Relaxed crystal structures

Cu3VSe3S (R3m), relaxed in r2SCAN:
{"group": "R3m", "cell": {"a": 7.75, "c": 9.749}, "sites": [["Cu", "9b", 0.1637, 0.8363, 0], ["V", "3a", 0, 0, 0.1688], ["Se", "9b", 0.165, 0.835, 0.2473], ["S", "3a", 0, 0, 0.9425]]}
